Relaxed structures from a DFT study of gaseous ZrCl4(AsH3); name: (arsine)tetrachlorozirconium

They can include metastable forms and fragments. An ion may have rearranged or come apart. Learned potentials proposed many of the starting structures.

The neutral form of ZrCl4(AsH3) (1 As, 4 Cl, 3 H and 1 Zr atoms, singlet), relaxed in ωB97X-D3(BJ):
9
pbc="F F F"
Zr -0.056 -0.791 -1.16
Cl -1.227 -2.156 0.345
Cl -1.15 1.143 -1.907
Cl -0.151 -2.103 -3.088
Cl 2.265 -0.644 -0.86
As 0.059 0.828 1.216
H 0.728 0.282 2.445
H 0.757 2.157 1.16
H -1.225 1.283 1.849

The cation of ZrCl4(AsH3) (1 As, 4 Cl, 3 H and 1 Zr atoms, charge +1, doublet), relaxed in ωB97X-D3(BJ):
9
pbc="F F F"
Zr -0.054 -0.938 -1.358
Cl -1.12 -1.87 0.495
Cl -1.033 1.166 -1.598
Cl -0.166 -2.227 -3.232
Cl 2.112 -0.495 -0.625
As 0.052 0.865 1.252
H 0.739 0.146 2.366
H 0.794 2.134 0.991
H -1.325 1.218 1.707

The anion of ZrCl4(AsH3) (1 As, 4 Cl, 3 H and 1 Zr atoms, charge -1, doublet), relaxed in ωB97X-D3(BJ):
9
pbc="F F F"
Zr -0.086 -0.778 -1.137
Cl -0.974 -2.356 0.511
Cl -0.808 1.37 -2.063
Cl -0.478 -2.147 -3.128
Cl 2.339 -0.616 -0.759
As -0.028 0.802 1.164
H 0.63 0.282 2.42
H 0.685 2.133 1.145
H -1.279 1.311 1.847

The neutral form of ZrCl3(AsH3) (1 As, 3 Cl, 3 H and 1 Zr atoms, doublet), relaxed in ωB97X-D3(BJ):
8
pbc="F F F"
Zr -0.69 0.628 1.202
Cl -1.765 1.946 -0.447
Cl -2.196 -0.244 2.789
Cl 1.523 0.771 2.036
As 0.537 -0.551 -0.965
H 1.488 0.281 -1.78
H 1.417 -1.748 -0.754
H -0.312 -1.083 -2.082

The cation of ZrCl3(AsH3) (1 As, 3 Cl, 3 H and 1 Zr atoms, charge +1, singlet), relaxed in ωB97X-D3(BJ):
8
pbc="F F F"
Zr -0.09 0.794 1.254
Cl -1.011 2.685 0.377
Cl -1.442 -0.582 2.467
Cl 2.125 0.845 1.786
As 0.075 -0.68 -1.064
H 0.908 -0.073 -2.145
H 0.659 -2.046 -0.921
H -1.223 -0.942 -1.754

The anion of ZrCl3(AsH3) (1 As, 3 Cl, 3 H and 1 Zr atoms, charge -1, triplet), relaxed in ωB97X-D3(BJ):
8
pbc="F F F"
Zr -0.601 0.714 1.036
Cl -2.161 2.131 -0.241
Cl -1.658 -0.961 2.497
Cl 1.33 1.88 2.024
As 0.504 -0.621 -0.865
H 2.008 -0.571 -1.148
H 0.451 -2.148 -0.967
H 0.128 -0.424 -2.337
